Relaxed structures: Pnma HfSi(110) on I4/mmm VNi3(101)

2 cells of HfSi(110) on 6 of VNi3(101), with [1-10] along [10-1]; the film is strained by +1.3% and +0.1% in the plane and −0.1% along its normal. The learned potential PET-MAD placed the film on the substrate, for up to three pairs of terminations. DFT then relaxed up to 6 Å on each side of the interface, with the rest of the substrate held and the rest of the film rigid, and the same atoms of each slab alone.

The interface (28 Hf, 72 Ni, 28 Si and 24 V atoms), relaxed in r2SCAN+rVV10:
152
Lattice="0 7.9173 0 -10.452 0 0 0 0 38.4" pbc="T T F"
Ni -8.711 3.317 7.695
Ni -5.227 3.317 7.695
Ni -1.744 3.317 7.695
Ni -6.97 7.276 7.695
Ni -3.485 7.276 7.695
Ni -0.002 7.276 7.695
V -6.969 1.794 8.431
V -3.485 1.794 8.431
V -0.001 1.794 8.431
V -8.711 5.752 8.431
V -5.227 5.752 8.431
V -1.743 5.752 8.431
Ni -8.711 0.218 9.131
Ni -5.227 0.218 9.131
Ni -1.744 0.218 9.131
Ni -6.97 4.176 9.131
Ni -3.485 4.176 9.131
Ni -0.002 4.176 9.131
Ni -8.71 2.559 9.945
Ni -5.226 2.559 9.945
Ni -1.742 2.559 9.945
Ni -6.968 6.518 9.945
Ni -3.484 6.518 9.945
Ni 0 6.518 9.945
Ni -6.967 0.975 10.72
Ni -3.483 0.975 10.72
Ni 0 0.975 10.72
Ni -8.71 4.934 10.72
Ni -5.226 4.934 10.72
Ni -1.742 4.934 10.72
V -6.969 3.339 11.52
V -3.485 3.339 11.52
V -0.001 3.339 11.52
V -8.711 7.298 11.52
V -5.227 7.298 11.52
V -1.743 7.298 11.52
Ni -8.71 1.73 12.28
Ni -5.226 1.73 12.28
Ni -1.742 1.73 12.28
Ni -6.968 5.689 12.28
Ni -3.485 5.689 12.28
Ni 0 5.689 12.28
Ni -6.968 0.126 13.05
Ni -3.484 0.126 13.05
Ni 0 0.126 13.05
Ni -8.71 4.084 13.05
Ni -5.226 4.084 13.05
Ni -1.742 4.084 13.05
Ni -6.968 2.488 13.832
Ni -3.484 2.488 13.832
Ni 0 2.488 13.832
Ni -8.71 6.447 13.832
Ni -5.226 6.447 13.832
Ni -1.742 6.447 13.832
V -8.733 0.905 14.63
V -5.23 0.909 14.592
V -1.715 0.905 14.638
V -10.443 4.823 14.631
V -7.005 4.829 14.63
V -3.462 4.837 14.609
Ni -6.96 7.193 15.332
Ni -3.503 7.208 15.327
Ni -8.732 3.213 15.439
Ni -5.245 3.249 15.413
Ni -1.709 3.204 15.438
Ni -10.438 7.216 15.394
Ni -5.251 5.608 16.119
Ni -1.691 5.585 16.121
Ni -6.963 1.656 16.174
Ni -3.503 1.654 16.178
Ni -8.773 5.56 16.221
Ni -10.432 1.573 16.469
Ni -8.591 0.011 16.852
Ni -1.835 0.018 16.861
Ni -5.254 0.091 16.875
Ni -3.478 4.015 16.928
Ni -10.445 3.968 17.035
Ni -7.005 4.014 17.025
V -6.973 6.35 17.62
V -3.526 6.386 17.556
V -5.263 2.409 17.785
V -8.572 2.49 17.838
V -1.831 2.495 17.842
V -10.446 6.583 17.761
Ni -5.214 4.795 18.405
Ni -1.737 4.948 18.39
Ni -3.541 0.82 18.537
Ni -6.934 0.849 18.581
Ni -8.842 4.814 18.721
Ni -9.354 0.522 18.951
Ni -1.157 0.554 19.013
Ni -5.246 7.127 19.072
Ni -10.325 2.68 19.322
Ni -3.619 3.27 19.316
Ni -6.716 3.349 19.739
Si -0.076 5.755 20.173
Hf -2.696 6.623 20.162
Hf -7.829 6.692 20.225
Si -7.981 1.539 20.526
Si -2.588 1.59 20.524
Ni -1.553 4.035 20.493
Si -5.389 5.513 20.526
Hf -5.239 0.753 21.058
Hf -0.035 0.578 21.307
Hf -9.208 3.712 21.618
Hf -3.941 3.668 21.834
Si -6.559 2.903 22.042
Si -1.24 2.799 22.235
Si -9.181 6.275 22.419
Si -3.962 6.299 22.421
Hf -6.623 5.474 22.896
Hf -1.363 5.494 22.861
Hf -7.905 0.642 23.244
Hf -2.688 0.632 23.245
Si -5.365 7.745 23.713
Si -0.129 7.706 23.802
Si -7.951 3.228 24.021
Si -2.701 3.211 24.111
Hf -5.292 2.402 24.468
Hf -0.024 2.397 24.519
Hf -9.193 5.468 24.972
Hf -3.969 5.482 24.963
Si -6.5 4.637 25.412
Si -1.265 4.651 25.415
Si -9.133 0.177 25.703
Si -3.907 0.177 25.703
Hf -6.585 7.279 26.103
Hf -1.359 7.279 26.103
Hf -7.862 2.382 26.637
Hf -2.637 2.382 26.637
Si -5.309 1.574 27.057
Si -0.083 1.574 27.057
Si -7.949 4.996 27.288
Si -2.723 4.996 27.288
Hf -5.247 4.17 27.763
Hf -0.02 4.17 27.763
Hf -9.197 7.213 28.245
Hf -3.971 7.213 28.245
Si -6.534 6.402 28.632
Si -1.308 6.402 28.632
Si -9.139 1.865 29.11
Si -3.913 1.865 29.11
Hf -6.568 1.064 29.364
Hf -1.342 1.064 29.364
Hf -7.853 4.144 29.781
Hf -2.627 4.144 29.781
Si -5.326 3.289 30.428
Si -0.1 3.289 30.428
Si -7.77 6.75 30.676
Si -2.544 6.75 30.676
Hf -10.395 5.873 30.768
Hf -5.168 5.873 30.768

The strained slab of Pnma HfSi(110) alone (28 Hf and 28 Si atoms), relaxed in r2SCAN+rVV10:
56
Lattice="0 7.9173 0 -10.452 0 0 0 0 24" pbc="T T F"
Si -10.42 5.836 6.84
Si -5.194 5.836 6.84
Hf -7.831 6.713 6.758
Hf -2.605 6.713 6.758
Si -7.994 1.365 7.096
Si -2.768 1.365 7.096
Hf -5.268 0.507 7.746
Hf -0.042 0.507 7.746
Hf -9.216 3.622 8.161
Hf -3.99 3.622 8.161
Si -6.556 2.805 8.412
Si -1.33 2.805 8.412
Si -9.176 6.197 8.9
Si -3.95 6.197 8.9
Hf -6.611 5.377 9.276
Hf -1.385 5.377 9.276
Hf -7.899 0.526 9.782
Hf -2.673 0.526 9.782
Si -5.351 7.614 10.242
Si -0.125 7.614 10.242
Si -7.946 3.122 10.484
Si -2.72 3.122 10.484
Hf -5.288 2.308 10.921
Hf -0.062 2.308 10.921
Hf -9.2 5.365 11.418
Hf -3.974 5.365 11.418
Si -6.514 4.541 11.848
Si -1.288 4.541 11.848
Si -9.15 0.077 12.152
Si -3.924 0.077 12.152
Hf -6.602 7.179 12.552
Hf -1.376 7.179 12.552
Hf -7.88 2.283 13.086
Hf -2.654 2.283 13.086
Si -5.326 1.474 13.506
Si -0.1 1.474 13.506
Si -7.966 4.897 13.737
Si -2.74 4.897 13.737
Hf -5.264 4.071 14.212
Hf -0.038 4.071 14.212
Hf -9.214 7.114 14.694
Hf -3.989 7.114 14.694
Si -6.551 6.303 15.081
Si -1.325 6.303 15.081
Si -9.156 1.766 15.559
Si -3.93 1.766 15.559
Hf -6.585 0.964 15.813
Hf -1.359 0.964 15.813
Hf -7.87 4.045 16.23
Hf -2.644 4.045 16.23
Si -5.343 3.19 16.877
Si -0.117 3.19 16.877
Si -7.787 6.65 17.125
Si -2.561 6.65 17.125
Hf -10.412 5.773 17.217
Hf -5.186 5.773 17.217

The interface (28 Hf, 72 Ni, 28 Si and 24 V atoms), relaxed in r2SCAN+rVV10:
152
Lattice="0 7.9173 0 -10.452 0 0 0 0 38.4" pbc="T T F"
Ni -8.71 2.549 7.633
Ni -5.226 2.549 7.633
Ni -1.742 2.549 7.633
Ni -6.968 6.508 7.633
Ni -3.485 6.508 7.633
Ni 0 6.508 7.633
Ni -6.967 0.959 8.409
Ni -3.483 0.959 8.409
Ni 0.001 0.959 8.409
Ni -8.709 4.917 8.409
Ni -5.225 4.917 8.409
Ni -1.741 4.917 8.409
V -10.45 3.353 9.035
V -6.966 3.353 9.035
V -3.482 3.353 9.035
V -8.708 7.311 9.035
V -5.224 7.311 9.035
V -1.74 7.311 9.035
Ni -8.71 1.735 9.92
Ni -5.226 1.735 9.92
Ni -1.742 1.735 9.92
Ni -6.968 5.694 9.92
Ni -3.484 5.694 9.92
Ni 0 5.694 9.92
Ni -6.968 0.143 10.68
Ni -3.484 0.143 10.68
Ni 0 0.143 10.68
Ni -8.71 4.101 10.68
Ni -5.226 4.101 10.68
Ni -1.742 4.101 10.68
Ni -6.968 2.511 11.428
Ni -3.484 2.511 11.428
Ni 0 2.511 11.428
Ni -8.71 6.47 11.428
Ni -5.226 6.47 11.428
Ni -1.742 6.47 11.428
V -8.711 0.902 12.217
V -5.227 0.902 12.217
V -1.743 0.902 12.217
V -6.969 4.861 12.217
V -3.485 4.861 12.217
V -0.001 4.861 12.217
Ni -8.71 3.255 12.985
Ni -5.226 3.255 12.985
Ni -1.742 3.255 12.985
Ni -6.968 7.214 12.985
Ni -3.484 7.214 12.985
Ni 0 7.214 12.985
Ni -6.968 1.659 13.767
Ni -3.484 1.659 13.767
Ni 0 1.659 13.767
Ni -8.71 5.618 13.767
Ni -5.226 5.618 13.767
Ni -1.742 5.618 13.767
Ni -6.968 4.034 14.539
Ni -3.475 4.036 14.526
Ni -0.007 4.016 14.526
Ni -5.215 0.042 14.561
Ni -1.756 0.05 14.592
Ni -8.715 0.054 14.567
V -8.692 2.425 15.306
V -5.217 2.43 15.302
V -1.774 2.417 15.32
V -6.963 6.364 15.323
V -3.469 6.362 15.346
V -0.02 6.391 15.331
Ni -6.944 0.816 16.08
Ni -0.023 0.795 16.148
Ni -8.754 4.789 16.079
Ni -5.209 4.778 16.139
Ni -1.712 4.807 16.093
Ni -3.509 0.796 16.156
Ni -6.986 3.164 16.793
Ni -3.457 3.182 16.771
Ni -0.021 3.155 16.801
Ni -8.715 7.124 16.9
Ni -5.189 7.078 16.943
Ni -1.76 7.134 17.028
Ni -6.985 5.521 17.639
Ni -8.676 1.58 17.656
Ni -5.233 1.625 17.705
Ni -1.822 1.583 17.721
Ni -3.418 5.512 17.746
Ni -0.009 5.586 17.766
V -6.915 7.91 18.299
V -8.805 4.017 18.389
V -1.649 4 18.417
V -10.411 0.008 18.509
V -3.586 7.844 18.541
Ni -10.446 2.403 19.047
Ni -4.033 3.328 18.981
Ni -6.433 3.501 19.005
V -5.203 5.638 19.207
Ni -8.632 6.348 19.268
Ni -1.772 6.396 19.489
Si -5.212 1.256 20.074
Hf -7.957 1.863 20.242
Hf -2.465 1.845 20.323
Ni -6.623 7.379 20.477
Si -7.768 4.641 20.621
Si -2.803 4.614 20.585
Si -0.054 0.952 20.757
Hf -10.421 3.861 21.209
Hf -5.207 3.705 21.404
Hf -3.901 6.925 21.611
Hf -9.047 6.868 21.804
Si -1.273 6.141 21.98
Si -6.374 5.992 22.196
Si -3.865 1.538 22.524
Si -9.079 1.571 22.571
Hf -6.492 0.754 22.93
Hf -1.309 0.761 23.048
Hf -7.813 3.837 23.341
Hf -2.596 3.822 23.343
Si -0.057 3.034 23.827
Si -5.267 2.961 23.89
Si -7.843 6.413 24.143
Si -2.635 6.415 24.061
Hf -10.434 5.606 24.533
Hf -5.178 5.58 24.562
Hf -9.115 0.733 25.067
Hf -3.883 0.725 25.061
Si -6.412 7.827 25.487
Si -1.197 7.804 25.513
Si -9.051 3.364 25.782
Si -3.825 3.364 25.782
Hf -6.503 2.548 26.182
Hf -1.277 2.548 26.182
Hf -7.781 5.569 26.716
Hf -2.555 5.569 26.716
Si -5.227 4.761 27.136
Si -0.001 4.761 27.136
Si -7.867 0.266 27.367
Si -2.641 0.266 27.367
Hf -10.39 7.357 27.842
Hf -5.165 7.357 27.842
Hf -9.115 2.483 28.324
Hf -3.889 2.483 28.324
Si -6.452 1.672 28.711
Si -1.226 1.672 28.711
Si -9.057 5.052 29.189
Si -3.831 5.052 29.189
Hf -6.486 4.251 29.443
Hf -1.26 4.251 29.443
Hf -7.771 7.331 29.86
Hf -2.545 7.331 29.86
Si -5.244 6.476 30.507
Si -0.018 6.476 30.507
Hf -10.312 1.142 30.847
Hf -5.087 1.142 30.847
Si -7.688 2.019 30.755
Si -2.462 2.019 30.755

The interface (28 Hf, 72 Ni, 28 Si and 24 V atoms), relaxed in r2SCAN+rVV10:
152
Lattice="0 7.9173 0 -10.452 0 0 0 0 38.4" pbc="T T F"
Ni -8.711 3.317 7.464
Ni -5.227 3.317 7.464
Ni -1.744 3.317 7.464
Ni -6.97 7.276 7.464
Ni -3.485 7.276 7.464
Ni -0.002 7.276 7.464
V -6.969 1.794 8.201
V -3.485 1.794 8.201
V -0.001 1.794 8.201
V -8.711 5.752 8.201
V -5.227 5.752 8.201
V -1.743 5.752 8.201
Ni -8.711 0.218 8.9
Ni -5.227 0.218 8.9
Ni -1.744 0.218 8.9
Ni -6.97 4.176 8.9
Ni -3.485 4.176 8.9
Ni -0.002 4.176 8.9
Ni -8.71 2.559 9.715
Ni -5.226 2.559 9.715
Ni -1.742 2.559 9.715
Ni -6.968 6.518 9.715
Ni -3.484 6.518 9.715
Ni 0 6.518 9.715
Ni -6.967 0.975 10.489
Ni -3.483 0.975 10.489
Ni 0 0.975 10.489
Ni -8.71 4.934 10.489
Ni -5.226 4.934 10.489
Ni -1.742 4.934 10.489
V -6.969 3.339 11.29
V -3.485 3.339 11.29
V -0.001 3.339 11.29
V -8.711 7.298 11.29
V -5.227 7.298 11.29
V -1.743 7.298 11.29
Ni -8.71 1.73 12.05
Ni -5.226 1.73 12.05
Ni -1.742 1.73 12.05
Ni -6.968 5.689 12.05
Ni -3.485 5.689 12.05
Ni 0 5.689 12.05
Ni -6.968 0.126 12.819
Ni -3.484 0.126 12.819
Ni 0 0.126 12.819
Ni -8.71 4.084 12.819
Ni -5.226 4.084 12.819
Ni -1.742 4.084 12.819
Ni -6.968 2.488 13.601
Ni -3.484 2.488 13.601
Ni 0 2.488 13.601
Ni -8.71 6.447 13.601
Ni -5.226 6.447 13.601
Ni -1.742 6.447 13.601
V -8.742 0.893 14.407
V -5.212 0.896 14.383
V -1.73 0.899 14.405
V -6.983 4.845 14.366
V -3.458 4.834 14.392
V -0.011 4.841 14.395
Ni -6.989 7.205 15.15
Ni -8.756 3.225 15.169
Ni -5.202 3.222 15.165
Ni -1.722 3.242 15.214
Ni -3.451 7.219 15.163
Ni -0.022 7.23 15.182
Ni -5.204 5.598 15.845
Ni -6.988 1.623 15.907
Ni -3.416 1.645 15.942
Ni -8.753 5.603 15.902
Ni -1.726 5.625 15.906
Ni -0.061 1.642 16.051
Ni -6.986 3.99 16.605
Ni -5.206 0.038 16.675
Ni -3.47 3.984 16.742
Ni -8.773 0.048 16.772
Ni 0.001 4.01 16.79
Ni -1.715 0.053 16.86
V -6.965 6.397 17.424
V -3.498 6.404 17.448
V -5.208 2.338 17.47
V -8.754 2.355 17.501
V -0.01 6.446 17.523
V -1.742 2.387 17.772
Ni -5.315 4.816 18.067
Ni -6.98 0.742 18.187
Ni -8.591 4.821 18.166
Ni -1.755 4.788 18.175
Ni -3.501 0.852 18.262
Ni -0.041 0.887 18.679
Ni -6.954 2.992 18.829
Ni -5.308 7.214 19.068
Ni -8.519 7.099 19.195
Ni -3.993 3.24 19.39
Ni -1.884 6.915 19.382
Ni -9.844 3.295 19.465
Si -4.034 5.511 19.767
Si -10.021 5.562 19.818
Hf -6.788 4.895 20.186
Hf -8.201 1.414 20.527
Hf -1.754 4.207 20.529
Hf -2.954 1.23 20.677
Si -5.607 2.184 20.701
Si -0.412 1.97 20.923
Si -8.251 6.734 21.43
Si -2.891 6.631 21.467
Hf -0.33 7.386 21.819
Hf -5.56 7.487 21.801
Hf -9.522 4.4 22.326
Hf -4.299 4.402 22.341
Si -6.844 5.276 22.784
Si -1.592 5.227 22.895
Si -9.427 1.783 22.971
Si -4.24 1.797 22.977
Hf -6.873 2.642 23.391
Hf -1.66 2.581 23.448
Hf -8.184 7.488 23.97
Hf -2.97 7.486 23.976
Si -5.648 0.41 24.369
Si -0.409 0.37 24.376
Si -8.258 4.85 24.68
Si -3.054 4.85 24.715
Hf -5.587 5.702 25.098
Hf -0.333 5.677 25.132
Hf -9.498 2.607 25.609
Hf -4.272 2.607 25.609
Si -6.805 3.439 26.029
Si -1.579 3.439 26.029
Si -9.405 7.914 26.296
Si -4.179 7.914 26.296
Hf -6.875 0.835 26.759
Hf -1.649 0.835 26.759
Hf -8.155 5.695 27.247
Hf -2.929 5.695 27.247
Si -5.592 6.515 27.636
Si -0.366 6.515 27.636
Si -8.233 3.069 27.935
Si -3.007 3.069 27.935
Hf -5.542 3.906 28.383
Hf -0.316 3.906 28.383
Hf -9.512 0.882 28.799
Hf -4.286 0.882 28.799
Si -6.869 1.708 29.465
Si -1.643 1.708 29.465
Si -9.476 6.286 29.745
Si -4.25 6.286 29.745
Hf -6.902 6.974 29.869
Hf -1.676 6.974 29.869
Hf -8.16 4.047 30.353
Hf -2.934 4.047 30.353
Si -5.569 4.772 31.001
Si -0.343 4.772 31.001

The strained slab of Pnma HfSi(110) alone (28 Hf and 28 Si atoms), relaxed in r2SCAN+rVV10:
56
Lattice="0 7.9173 0 -10.452 0 0 0 0 25.6" pbc="T T F"
Si -4.336 3.597 7.15
Si -9.562 3.598 7.15
Hf -6.972 4.319 7.782
Hf -1.746 4.319 7.782
Hf -8.245 1.402 8.259
Hf -3.019 1.402 8.259
Si -5.677 2.072 8.365
Si -0.451 2.072 8.365
Si -8.283 6.671 8.654
Si -3.057 6.671 8.654
Hf -5.633 7.498 9.33
Hf -0.406 7.498 9.33
Hf -9.573 4.449 9.749
Hf -4.347 4.449 9.749
Si -6.886 5.29 10.193
Si -1.66 5.29 10.193
Si -9.528 1.84 10.492
Si -4.303 1.84 10.492
Hf -6.956 2.661 10.902
Hf -1.73 2.661 10.902
Hf -8.249 7.505 11.364
Hf -3.023 7.505 11.364
Si -5.713 0.428 11.852
Si -0.487 0.428 11.852
Si -8.314 4.902 12.114
Si -3.088 4.902 12.114
Hf -5.633 5.724 12.532
Hf -0.407 5.724 12.532
Hf -9.546 2.652 13.053
Hf -4.32 2.652 13.053
Si -6.853 3.484 13.474
Si -1.627 3.484 13.474
Si -9.454 0.041 13.74
Si -4.228 0.041 13.74
Hf -6.924 0.88 14.203
Hf -1.698 0.88 14.203
Hf -8.204 5.74 14.691
Hf -2.978 5.74 14.691
Si -5.64 6.559 15.081
Si -0.414 6.559 15.081
Si -8.281 3.114 15.379
Si -3.055 3.114 15.379
Hf -5.59 3.95 15.827
Hf -0.364 3.95 15.827
Hf -9.56 0.926 16.243
Hf -4.334 0.926 16.243
Si -6.917 1.752 16.909
Si -1.691 1.752 16.909
Si -9.524 6.33 17.189
Si -4.298 6.33 17.189
Hf -6.95 7.019 17.314
Hf -1.724 7.019 17.314
Hf -8.209 4.091 17.797
Hf -2.983 4.091 17.797
Si -5.617 4.816 18.445
Si -0.391 4.816 18.445
